Relaxed structures from a DFT study of O on N's site at the extrinsic stacking fault on (0001) in GaN (P63mc)

They can include metastable forms and reference structures, such as a clean host or a free molecule. Learned potentials proposed many of the starting structures, and made any amorphous part.

A guest at one site (Ga132N131O, charge +1), relaxed in r2SCAN:
264
Lattice="9.551 -5.5143 0 0 11.0286 0 0 0 28.5262" pbc="T T T"
Ga 4.776 -2.758 -0.002
Ga 7.96 -2.758 -0.002
Ga 0.001 -0.001 -0.002
Ga 3.185 -0.001 -0.002
Ga 6.368 -0.001 -0.002
Ga 1.593 2.757 -0.002
Ga 4.776 2.757 -0.002
Ga 7.96 2.757 -0.002
Ga 0.001 5.514 -0.002
Ga 3.185 5.514 -0.002
Ga 6.368 5.514 -0.002
Ga 1.593 8.271 -0.002
N 4.777 -2.758 1.949
N 7.96 -2.758 1.949
N 0.001 0 1.949
N 3.185 0 1.949
N 6.368 0 1.949
N 1.593 2.757 1.949
N 4.777 2.757 1.949
N 7.96 2.757 1.949
N 0.001 5.514 1.949
N 3.185 5.514 1.949
N 6.368 5.514 1.949
N 1.593 8.271 1.949
Ga 6.369 -3.677 2.587
Ga 1.593 -0.919 2.587
Ga 4.777 -0.919 2.587
Ga 7.96 -0.92 2.587
Ga 0.001 1.838 2.588
Ga 3.185 1.838 2.588
Ga 6.369 1.838 2.587
Ga 1.593 4.595 2.587
Ga 4.777 4.595 2.587
Ga 7.96 4.595 2.587
Ga 0.001 7.352 2.587
Ga 3.185 7.352 2.587
N 6.369 -3.677 4.542
N 1.593 -0.919 4.542
N 4.776 -0.919 4.542
N 7.96 -0.92 4.542
N 0.001 1.838 4.542
N 3.185 1.838 4.542
N 6.368 1.838 4.542
N 1.593 4.595 4.542
N 4.777 4.595 4.542
N 7.961 4.595 4.542
N 0.001 7.352 4.542
N 3.185 7.352 4.542
Ga 4.777 -2.758 5.176
Ga 7.96 -2.758 5.176
Ga 0.001 0 5.177
Ga 3.185 -0.001 5.177
Ga 6.368 0 5.176
Ga 1.593 2.757 5.177
Ga 4.777 2.757 5.176
Ga 7.96 2.757 5.176
Ga 0.001 5.514 5.176
Ga 3.185 5.514 5.176
Ga 6.368 5.514 5.176
Ga 1.593 8.271 5.176
N 4.777 -2.757 7.133
N 7.96 -2.758 7.134
N 0.001 0 7.135
N 3.185 0 7.135
N 6.368 -0.001 7.133
N 1.593 2.757 7.135
N 4.776 2.757 7.134
N 7.96 2.757 7.133
N 0.001 5.514 7.134
N 3.185 5.514 7.133
N 6.369 5.514 7.133
N 1.593 8.271 7.134
Ga 6.368 -3.677 7.765
Ga 1.593 -0.92 7.764
Ga 4.777 -0.92 7.764
Ga 7.96 -0.919 7.765
Ga 0.001 1.838 7.764
Ga 3.185 1.838 7.764
Ga 6.369 1.838 7.765
Ga 1.593 4.595 7.764
Ga 4.777 4.595 7.765
Ga 7.96 4.594 7.764
Ga 0.001 7.352 7.765
Ga 3.185 7.352 7.765
N 6.368 -3.676 9.724
N 1.593 -0.919 9.727
N 4.777 -0.919 9.726
N 7.96 -0.919 9.724
N 0.001 1.838 9.728
N 3.185 1.838 9.727
N 6.369 1.838 9.724
N 1.593 4.595 9.727
N 4.777 4.595 9.724
N 7.96 4.595 9.727
N 0.001 7.352 9.724
N 3.185 7.352 9.724
Ga 3.188 -0.002 10.345
Ga 1.593 2.76 10.346
Ga 9.549 5.512 10.345
Ga 7.958 -2.756 10.352
Ga 6.37 0 10.353
Ga 4.779 2.758 10.352
Ga 7.96 2.755 10.353
Ga 0 5.515 10.353
Ga 3.186 5.515 10.353
Ga 6.367 5.515 10.353
Ga 1.593 8.268 10.352
Ga 4.776 8.27 10.353
N 4.775 -2.757 12.315
N 7.959 -2.757 12.315
N 0.002 0 12.327
N 3.183 0 12.327
N 6.367 0 12.316
N 1.593 2.755 12.327
N 4.778 2.758 12.315
N 7.961 2.757 12.315
N 0.001 5.512 12.316
N 3.184 5.513 12.316
N 6.37 5.514 12.315
N 1.593 8.27 12.315
Ga 7.953 -4.591 12.947
Ga 9.544 -1.835 12.947
Ga 1.593 0.919 12.867
Ga 4.784 0.923 12.947
Ga 7.96 0.919 12.949
Ga 3.192 3.68 12.947
Ga 4.776 6.433 12.949
Ga 0.001 9.182 12.947
Ga 3.184 9.182 12.947
Ga 6.366 -1.837 12.951
Ga 6.37 3.677 12.951
Ga 1.593 6.431 12.951
N 7.97 -4.6 14.906
N 3.183 -1.827 14.906
N 6.369 -1.839 14.908
O 1.592 0.919 14.914
N 4.766 0.914 14.906
N 7.96 0.919 14.906
N 0.01 3.67 14.906
N 3.176 3.669 14.906
N 6.367 3.675 14.908
N 1.593 6.434 14.908
N 4.776 6.433 14.906
N 0.002 9.201 14.906
Ga 9.485 -3.638 15.581
Ga 4.783 -0.923 15.56
Ga 7.955 -0.915 15.556
Ga 6.374 1.839 15.556
Ga 9.55 1.832 15.556
Ga 3.251 1.876 15.581
Ga 1.593 4.603 15.56
Ga 4.781 4.6 15.556
Ga 7.953 4.591 15.56
Ga 3.186 7.346 15.556
Ga 6.362 7.354 15.556
Ga 1.592 10.033 15.581
N 6.371 -3.678 17.502
N 1.592 -0.908 17.497
N 4.778 -0.92 17.504
N 7.963 -0.921 17.502
N 0.01 1.833 17.498
N 3.175 1.833 17.498
N 6.365 1.836 17.502
N 1.593 4.597 17.504
N 4.773 4.594 17.502
N 7.958 4.594 17.504
N 0 7.355 17.502
N 3.185 7.355 17.502
Ga 4.778 -2.759 18.158
Ga 7.955 -2.755 18.161
Ga 3.192 -0.004 18.161
Ga 6.37 -0.001 18.158
Ga 1.593 2.766 18.162
Ga 4.781 2.76 18.161
Ga 7.958 2.756 18.158
Ga 0 5.517 18.158
Ga 3.185 5.517 18.158
Ga 6.366 5.513 18.158
Ga 9.544 5.51 18.161
Ga 1.592 8.266 18.16
N 4.777 -2.758 20.1
N 7.962 -2.759 20.098
N 0.001 0 20.099
N 3.184 0 20.098
N 6.369 -0.001 20.1
N 1.593 2.756 20.099
N 4.774 2.755 20.098
N 7.959 2.757 20.1
N 0.001 5.515 20.1
N 3.184 5.515 20.1
N 6.367 5.513 20.1
N 1.592 8.274 20.098
Ga 6.368 -3.678 20.751
Ga 1.593 -0.919 20.753
Ga 4.778 -0.92 20.751
Ga 7.961 -0.919 20.751
Ga 0.001 1.837 20.753
Ga 3.184 1.837 20.753
Ga 6.368 1.837 20.751
Ga 1.593 4.597 20.751
Ga 4.775 4.595 20.751
Ga 7.959 4.594 20.751
Ga 0 7.353 20.751
Ga 3.185 7.353 20.751
N 6.368 -3.677 22.694
N 1.593 -0.919 22.694
N 4.776 -0.919 22.694
N 7.96 -0.92 22.694
N 0.001 1.838 22.695
N 3.184 1.838 22.694
N 6.368 1.838 22.694
N 1.593 4.595 22.694
N 4.776 4.594 22.694
N 7.96 4.595 22.694
N 0.001 7.352 22.694
N 3.184 7.352 22.694
Ga 4.776 -2.758 23.342
Ga 7.96 -2.758 23.343
Ga 0 -0.001 23.343
Ga 3.185 -0.001 23.344
Ga 6.368 -0.001 23.342
Ga 1.592 2.757 23.343
Ga 4.776 2.757 23.343
Ga 7.96 2.757 23.342
Ga 0.001 5.514 23.342
Ga 3.184 5.514 23.342
Ga 6.368 5.514 23.342
Ga 1.592 8.271 23.343
N 4.776 -2.758 25.288
N 7.96 -2.758 25.289
N 0.001 -0.001 25.289
N 3.184 -0.001 25.289
N 6.368 -0.001 25.288
N 1.592 2.757 25.289
N 4.776 2.757 25.289
N 7.96 2.757 25.288
N 0.001 5.514 25.288
N 3.184 5.514 25.288
N 6.368 5.514 25.288
N 1.592 8.271 25.289
Ga 6.368 -3.677 25.934
Ga 1.592 -0.92 25.934
Ga 4.776 -0.92 25.934
Ga 7.96 -0.92 25.934
Ga 0.001 1.838 25.934
Ga 3.184 1.838 25.934
Ga 6.368 1.837 25.934
Ga 1.592 4.595 25.934
Ga 4.776 4.595 25.934
Ga 7.96 4.595 25.934
Ga 0.001 7.352 25.934
Ga 3.184 7.352 25.934
N 6.368 -3.677 27.882
N 1.593 -0.92 27.883
N 4.776 -0.92 27.882
N 7.96 -0.92 27.882
N 0.001 1.838 27.883
N 3.185 1.838 27.883
N 6.368 1.838 27.882
N 1.593 4.595 27.882
N 4.776 4.595 27.882
N 7.96 4.595 27.882
N 0.001 7.352 27.882
N 3.185 7.352 27.882

A guest at one site (Ga132N131O, charge +1), relaxed in r2SCAN:
264
Lattice="9.551 -5.5143 0 0 11.0286 0 0 0 28.5262" pbc="T T T"
N 4.776 -2.757 1.95
N 6.367 0 1.949
N 4.775 2.757 1.95
N 0 5.514 1.95
N 3.184 5.514 1.949
N 7.959 -2.757 1.95
N 0 0 1.951
N 3.183 0 1.95
N 1.591 2.757 1.95
N 7.959 2.757 1.95
N 6.368 5.514 1.95
N 1.592 8.272 1.95
Ga 6.367 -3.676 2.584
Ga 1.592 -0.919 2.585
Ga 4.775 -0.919 2.584
Ga 7.959 -0.919 2.584
Ga 0 1.838 2.585
Ga 3.184 1.838 2.584
Ga 6.367 1.838 2.584
Ga 1.592 4.595 2.584
Ga 4.775 4.595 2.584
Ga 7.959 4.595 2.585
Ga 0 7.352 2.584
Ga 3.184 7.352 2.584
N 6.367 -3.676 4.542
N 1.591 -0.919 4.544
N 4.775 -0.919 4.541
N 7.959 -0.919 4.541
N 0 1.838 4.544
N 3.184 1.838 4.542
N 6.367 1.838 4.541
N 1.592 4.595 4.541
N 4.776 4.595 4.541
N 7.96 4.596 4.544
N 0 7.352 4.542
N 3.183 7.352 4.541
Ga 4.775 -2.757 5.172
Ga 7.958 -2.756 5.172
Ga 0 0 5.173
Ga 3.184 0 5.172
Ga 6.367 0 5.172
Ga 1.592 2.758 5.172
Ga 4.776 2.757 5.172
Ga 7.959 2.756 5.172
Ga 0 5.514 5.172
Ga 3.184 5.514 5.172
Ga 6.366 5.515 5.172
Ga 1.592 8.271 5.172
N 4.775 -2.757 7.131
N 7.959 -2.757 7.134
N 0 0 7.14
N 3.184 0 7.134
N 6.367 0 7.132
N 1.592 2.758 7.134
N 4.775 2.757 7.131
N 7.959 2.757 7.134
N 0 5.514 7.131
N 3.184 5.514 7.132
N 6.367 5.514 7.134
N 1.592 8.271 7.134
Ga 6.366 -3.675 7.761
Ga 1.597 -0.922 7.755
Ga 4.777 -0.92 7.762
Ga 7.959 -0.917 7.762
Ga 0 1.844 7.755
Ga 3.185 1.839 7.761
Ga 6.366 1.837 7.762
Ga 1.592 4.597 7.762
Ga 4.774 4.594 7.762
Ga 7.954 4.592 7.755
Ga 0 7.351 7.761
Ga 3.185 7.351 7.762
N 6.367 -3.676 9.722
N 1.591 -0.919 9.733
N 4.775 -0.919 9.722
N 7.96 -0.92 9.722
N 0 1.838 9.733
N 3.185 1.839 9.722
N 6.368 1.839 9.722
N 1.591 4.594 9.722
N 4.777 4.595 9.722
N 7.96 4.596 9.733
N 0 7.351 9.722
N 3.183 7.353 9.722
Ga 0 0 10.264
Ga 4.774 -2.756 10.355
Ga 7.952 -2.753 10.35
Ga 3.191 0.004 10.35
Ga 6.367 0 10.352
Ga 7.959 2.749 10.35
Ga 1.599 2.762 10.35
Ga 4.777 2.758 10.355
Ga 0 5.513 10.355
Ga 3.184 5.514 10.352
Ga 6.36 5.519 10.35
Ga 1.592 8.263 10.35
N 4.777 -2.758 12.312
N 7.968 -2.763 12.31
O 0 0 12.316
N 3.174 -0.005 12.31
N 6.367 0 12.31
N 1.583 2.751 12.31
N 4.774 2.756 12.312
N 7.96 2.768 12.31
N 0 5.516 12.312
N 3.184 5.514 12.31
N 6.377 5.51 12.31
N 1.591 8.282 12.31
Ga 7.893 -4.557 12.985
Ga 3.19 -1.842 12.965
Ga 6.363 -1.833 12.96
Ga 4.782 0.92 12.96
Ga 7.957 0.913 12.96
Ga 1.658 0.957 12.985
Ga 0 3.684 12.965
Ga 3.188 3.681 12.96
Ga 6.36 3.672 12.964
Ga 1.594 6.427 12.96
Ga 4.769 6.435 12.96
Ga 0 9.114 12.985
N 7.968 -4.601 14.902
N 3.185 -1.839 14.909
N 6.37 -1.839 14.907
N 1.582 0.914 14.902
N 4.773 0.917 14.907
N 7.959 0.922 14.907
N 0 3.678 14.909
N 3.181 3.675 14.907
N 6.366 3.675 14.909
N 1.592 6.437 14.907
N 4.778 6.431 14.907
N 0 9.201 14.902
Ga 6.362 -3.673 15.564
Ga 1.599 -0.923 15.564
Ga 4.778 -0.92 15.562
Ga 7.959 -0.917 15.562
Ga 0 1.847 15.564
Ga 3.188 1.841 15.564
Ga 6.365 1.837 15.562
Ga 1.592 4.598 15.562
Ga 4.773 4.594 15.562
Ga 7.951 4.591 15.564
Ga 0 7.347 15.564
Ga 3.186 7.351 15.562
N 6.37 -3.678 17.504
N 1.591 -0.919 17.503
N 4.776 -0.92 17.505
N 7.959 -0.918 17.505
N 0 1.838 17.503
N 3.181 1.836 17.504
N 6.366 1.838 17.505
N 1.591 4.596 17.505
N 4.774 4.594 17.505
N 7.959 4.595 17.503
N 0 7.356 17.504
N 3.185 7.352 17.505
Ga 4.776 -2.758 18.158
Ga 7.959 -2.756 18.159
Ga 0 0 18.159
Ga 3.185 -0.001 18.159
Ga 6.367 0 18.159
Ga 1.591 2.759 18.159
Ga 4.775 2.757 18.158
Ga 7.957 2.757 18.159
Ga 0 5.515 18.158
Ga 3.183 5.514 18.159
Ga 6.366 5.513 18.159
Ga 1.593 8.271 18.159
N 4.776 -2.758 20.101
N 7.959 -2.757 20.102
N 0 0 20.101
N 3.183 0 20.102
N 6.367 0 20.102
N 1.591 2.757 20.102
N 4.774 2.757 20.101
N 7.959 2.757 20.102
N 0 5.515 20.101
N 3.183 5.514 20.102
N 6.367 5.514 20.102
N 1.592 8.272 20.102
Ga 6.367 -3.676 20.75
Ga 1.592 -0.919 20.75
Ga 4.775 -0.919 20.75
Ga 7.959 -0.919 20.75
Ga 0 1.838 20.75
Ga 3.183 1.838 20.75
Ga 6.367 1.838 20.75
Ga 1.591 4.596 20.75
Ga 4.775 4.595 20.75
Ga 7.959 4.595 20.75
Ga 0 7.353 20.75
Ga 3.184 7.352 20.75
N 6.367 -3.676 22.696
N 1.591 -0.919 22.696
N 4.775 -0.919 22.696
N 7.959 -0.919 22.696
N 0 1.838 22.696
N 3.183 1.838 22.696
N 6.367 1.838 22.696
N 1.591 4.595 22.696
N 4.775 4.595 22.696
N 7.959 4.595 22.696
N 0 7.353 22.696
N 3.183 7.353 22.696
Ga 4.775 -2.757 23.341
Ga 7.959 -2.757 23.341
Ga 0 0 23.342
Ga 3.183 0 23.341
Ga 6.367 0 23.341
Ga 1.592 2.757 23.341
Ga 4.775 2.757 23.341
Ga 7.959 2.757 23.341
Ga 0 5.514 23.341
Ga 3.183 5.514 23.341
Ga 6.367 5.514 23.341
Ga 1.592 8.271 23.341
N 4.775 -2.757 25.29
N 7.959 -2.757 25.29
N 0 0 25.29
N 3.183 0 25.29
N 6.367 0 25.29
N 1.592 2.757 25.29
N 4.775 2.757 25.29
N 7.959 2.757 25.29
N 0 5.514 25.29
N 3.183 5.514 25.29
N 6.367 5.514 25.29
N 1.592 8.272 25.29
Ga 6.367 -3.676 25.932
Ga 1.592 -0.919 25.932
Ga 4.775 -0.919 25.932
Ga 7.959 -0.919 25.932
Ga 0 1.838 25.932
Ga 3.183 1.838 25.932
Ga 6.367 1.838 25.932
Ga 1.592 4.595 25.932
Ga 4.775 4.595 25.932
Ga 7.959 4.595 25.932
Ga 0 7.353 25.932
Ga 3.183 7.352 25.932
N 6.367 -3.676 27.884
N 1.592 -0.919 27.884
N 4.775 -0.919 27.883
N 7.959 -0.919 27.883
N 0 1.838 27.884
N 3.183 1.838 27.884
N 6.367 1.838 27.883
N 1.592 4.595 27.883
N 4.775 4.595 27.883
N 7.959 4.595 27.884
N 0 7.353 27.884
N 3.183 7.353 27.883
Ga 4.775 -2.757 28.521
Ga 7.959 -2.757 28.521
Ga 0 0 28.522
Ga 3.183 0 28.521
Ga 6.367 0 28.521
Ga 1.592 2.757 28.521
Ga 4.775 2.757 28.521
Ga 7.959 2.757 28.521
Ga 0 5.514 28.521
Ga 3.183 5.514 28.521
Ga 6.367 5.514 28.521
Ga 1.592 8.272 28.521

A guest at one site (Ga132N131O, charge +1), relaxed in r2SCAN:
264
Lattice="9.551 -5.5143 0 0 11.0286 0 0 0 28.5262" pbc="T T T"
Ga 4.777 -2.758 0
Ga 7.96 -2.758 0
Ga 0.001 -0.001 0
Ga 3.185 -0.001 0.001
Ga 6.369 -0.001 0
Ga 1.593 2.757 0.001
Ga 4.777 2.757 0.001
Ga 7.96 2.756 0
Ga 0.001 5.514 0
Ga 3.185 5.514 0
Ga 6.369 5.514 0
Ga 1.593 8.271 0
N 4.777 -2.758 1.949
N 7.96 -2.758 1.949
N 0.001 -0.001 1.949
N 3.185 -0.001 1.949
N 6.369 -0.001 1.949
N 1.593 2.756 1.949
N 4.777 2.756 1.949
N 7.96 2.756 1.949
N 0.001 5.514 1.949
N 3.185 5.514 1.949
N 6.369 5.514 1.949
N 1.593 8.271 1.949
Ga 6.369 -3.677 2.59
Ga 1.593 -0.92 2.59
Ga 4.777 -0.92 2.59
Ga 7.96 -0.92 2.59
Ga 0.001 1.837 2.59
Ga 3.185 1.837 2.59
Ga 6.369 1.837 2.59
Ga 1.593 4.595 2.59
Ga 4.777 4.595 2.59
Ga 7.96 4.595 2.59
Ga 0.001 7.352 2.59
Ga 3.185 7.352 2.59
N 6.369 -3.677 4.541
N 1.593 -0.92 4.542
N 4.777 -0.92 4.542
N 7.96 -0.92 4.541
N 0.001 1.837 4.542
N 3.185 1.837 4.542
N 6.369 1.837 4.541
N 1.593 4.595 4.541
N 4.777 4.595 4.541
N 7.96 4.595 4.541
N 0.001 7.352 4.541
N 3.185 7.352 4.541
Ga 4.777 -2.758 5.179
Ga 7.96 -2.758 5.179
Ga 0.001 -0.001 5.179
Ga 3.185 -0.001 5.179
Ga 6.368 -0.001 5.179
Ga 1.593 2.756 5.179
Ga 4.777 2.756 5.179
Ga 7.96 2.756 5.179
Ga 0.001 5.514 5.179
Ga 3.185 5.514 5.179
Ga 6.368 5.514 5.179
Ga 1.593 8.271 5.179
N 4.776 -2.758 7.133
N 7.96 -2.758 7.133
N 0.001 -0.001 7.134
N 3.185 -0.001 7.134
N 6.368 -0.001 7.134
N 1.593 2.756 7.134
N 4.776 2.756 7.134
N 7.96 2.757 7.133
N 0.001 5.514 7.133
N 3.185 5.514 7.134
N 6.368 5.514 7.133
N 1.593 8.271 7.133
Ga 6.368 -3.677 7.767
Ga 1.593 -0.92 7.768
Ga 4.776 -0.92 7.768
Ga 7.96 -0.92 7.768
Ga 0.001 1.837 7.768
Ga 3.185 1.837 7.768
Ga 6.368 1.837 7.768
Ga 1.593 4.595 7.768
Ga 4.777 4.595 7.768
Ga 7.96 4.595 7.768
Ga 0.001 7.352 7.767
Ga 3.185 7.352 7.768
N 6.368 -3.677 9.724
N 1.593 -0.92 9.726
N 4.776 -0.92 9.726
N 7.96 -0.919 9.725
N 0.001 1.838 9.726
N 3.184 1.838 9.726
N 6.368 1.838 9.726
N 1.593 4.595 9.726
N 4.776 4.595 9.726
N 7.96 4.595 9.725
N 0.001 7.352 9.724
N 3.184 7.351 9.725
Ga 4.776 -2.758 10.354
Ga 7.959 -2.758 10.354
Ga 0 -0.001 10.354
Ga 3.184 -0.001 10.354
Ga 6.368 -0.001 10.354
Ga 1.592 2.757 10.354
Ga 4.777 2.757 10.354
Ga 7.96 2.757 10.354
Ga 0 5.514 10.354
Ga 3.184 5.514 10.354
Ga 6.368 5.514 10.354
Ga 1.592 8.27 10.354
N 4.776 -2.758 12.316
N 7.959 -2.758 12.316
N 0 0 12.319
N 3.184 0 12.32
N 6.368 -0.001 12.319
N 1.592 2.757 12.32
N 4.776 2.757 12.32
N 7.96 2.757 12.316
N 0 5.514 12.316
N 3.184 5.514 12.319
N 6.368 5.514 12.316
N 1.592 8.271 12.316
Ga 7.958 -4.595 12.948
Ga 6.367 -1.84 12.948
Ga 9.549 -1.837 12.947
Ga 1.589 0.917 12.941
Ga 4.779 0.917 12.941
Ga 7.961 0.919 12.948
Ga 3.184 3.679 12.941
Ga 6.37 3.677 12.947
Ga 1.591 6.433 12.948
Ga 4.777 6.433 12.948
Ga 0 9.189 12.948
Ga 3.184 9.187 12.947
N 7.96 -4.595 14.91
N 6.366 -1.838 14.91
N 9.55 -1.838 14.91
N 1.593 0.919 14.922
N 4.774 0.919 14.922
N 7.958 0.919 14.91
N 3.184 3.674 14.922
N 6.369 3.676 14.91
N 1.592 6.431 14.91
N 4.775 6.431 14.91
N 0.001 9.191 14.91
N 3.184 9.188 14.91
Ga 6.367 -3.677 15.543
Ga 9.544 -3.672 15.541
Ga 4.775 -0.928 15.542
Ga 7.957 -0.918 15.546
Ga 3.184 1.838 15.461
Ga 6.375 1.842 15.542
Ga 1.584 4.599 15.542
Ga 4.783 4.599 15.541
Ga 7.961 4.596 15.546
Ga 3.184 7.349 15.546
Ga 0 7.352 15.543
Ga 1.592 10.1 15.541
N 6.367 -3.677 17.501
N 1.593 -0.909 17.5
N 4.774 -0.909 17.5
N 7.96 -0.92 17.503
N 0.01 1.833 17.5
O 3.184 1.837 17.508
N 6.357 1.833 17.5
N 1.6 4.588 17.5
N 4.767 4.588 17.5
N 7.958 4.594 17.503
N 0 7.352 17.501
N 3.184 7.353 17.503
Ga 7.953 -2.756 18.152
Ga 3.184 -0.078 18.178
Ga 6.374 -0.004 18.156
Ga 9.547 0.004 18.152
Ga 1.525 2.795 18.178
Ga 4.842 2.795 18.178
Ga 7.965 2.758 18.152
Ga 3.184 5.521 18.157
Ga 6.372 5.518 18.152
Ga 9.545 5.51 18.157
Ga 1.59 8.265 18.152
Ga 4.777 8.265 18.152
N 4.776 -2.755 20.097
N 7.962 -2.759 20.097
N 3.184 0.007 20.093
N 6.369 -0.001 20.099
N 1.599 2.753 20.093
N 4.769 2.753 20.093
N 7.957 2.755 20.097
N 0.003 5.512 20.097
N 3.184 5.515 20.099
N 6.365 5.512 20.097
N 9.55 5.513 20.099
N 1.592 8.274 20.097
Ga 6.368 -3.677 20.749
Ga 0 7.352 20.749
Ga 9.546 -3.682 20.754
Ga 4.783 -0.922 20.754
Ga 7.962 -0.921 20.75
Ga 3.184 1.837 20.758
Ga 6.373 1.832 20.754
Ga 1.594 4.602 20.754
Ga 4.774 4.602 20.754
Ga 7.957 4.593 20.75
Ga 3.184 7.355 20.75
Ga 1.585 10.107 20.754
N 6.368 -3.677 22.692
N 1.594 -0.919 22.692
N 4.775 -0.919 22.692
N 7.96 -0.92 22.692
N 0.002 1.838 22.692
N 3.184 1.837 22.692
N 6.366 1.838 22.692
N 1.593 4.593 22.692
N 4.776 4.593 22.692
N 7.96 4.595 22.692
N 0.001 7.352 22.692
N 3.184 7.352 22.692
Ga 7.959 -2.757 23.344
Ga 0 -0.001 23.345
Ga 3.184 -0.002 23.347
Ga 6.368 -0.001 23.344
Ga 1.592 2.757 23.347
Ga 4.777 2.757 23.347
Ga 7.96 2.757 23.344
Ga 0 5.514 23.344
Ga 3.184 5.514 23.345
Ga 6.369 5.514 23.344
Ga 1.592 8.27 23.344
Ga 4.776 8.27 23.344
N 4.776 -2.758 25.287
N 7.96 -2.758 25.287
N 0.001 -0.001 25.287
N 3.185 0 25.288
N 6.368 -0.001 25.287
N 1.593 2.756 25.288
N 4.776 2.756 25.288
N 7.96 2.756 25.287
N 0.001 5.513 25.287
N 3.185 5.513 25.287
N 6.368 5.513 25.287
N 1.593 8.271 25.287
Ga 6.368 -3.677 25.936
Ga 1.592 -0.92 25.936
Ga 4.777 -0.92 25.936
Ga 7.96 -0.92 25.936
Ga 0.001 1.837 25.936
Ga 3.185 1.837 25.938
Ga 6.369 1.837 25.936
Ga 1.593 4.595 25.936
Ga 4.776 4.595 25.936
Ga 7.96 4.594 25.936
Ga 0.001 7.352 25.936
Ga 3.185 7.352 25.936
N 6.369 -3.677 27.881
N 1.593 -0.92 27.882
N 4.777 -0.92 27.882
N 7.96 -0.92 27.881
N 0.001 1.837 27.882
N 3.185 1.837 27.882
N 6.369 1.837 27.882
N 1.593 4.595 27.882
N 4.777 4.595 27.882
N 7.96 4.595 27.881
N 0.001 7.352 27.881
N 3.185 7.352 27.881
